Relaxed structures from a DFT study of the gas-phase protolysis Al(CH3CH(CH3)O)(CH3)2 + N2H4 → Al(NH2NH)(CH3)2 + CH3CH(CH3)OH

They can include metastable forms and fragments. Learned potentials proposed many of the starting structures.

The reactants' complex (1 Al, 5 C, 17 H, 2 N and 1 O atoms, singlet), relaxed in ωB97X-D3(BJ):
26
pbc="F F F"
Al 1.045 0.664 0.27
C 0.473 1.424 1.997
H -0.621 1.404 2.15
H 0.915 0.867 2.843
H 0.801 2.472 2.118
C 2.899 0.832 -0.338
H 3.014 0.513 -1.389
H 3.277 1.868 -0.265
H 3.583 0.206 0.261
C -2.149 -0.875 0.133
H -2.183 0.192 0.408
H -2.337 -0.966 -0.95
H -2.968 -1.384 0.666
C -0.787 -1.48 0.484
H -0.64 -1.363 1.577
C -0.733 -2.969 0.154
H 0.254 -3.379 0.416
H -1.506 -3.532 0.704
H -0.89 -3.122 -0.926
O 0.244 -0.814 -0.211
N 0.022 1.864 -1.08
H -0.862 2.124 -0.645
H 0.539 2.716 -1.279
N -0.154 1.146 -2.306
H -1.02 1.427 -2.753
H -0.216 0.163 -2.039
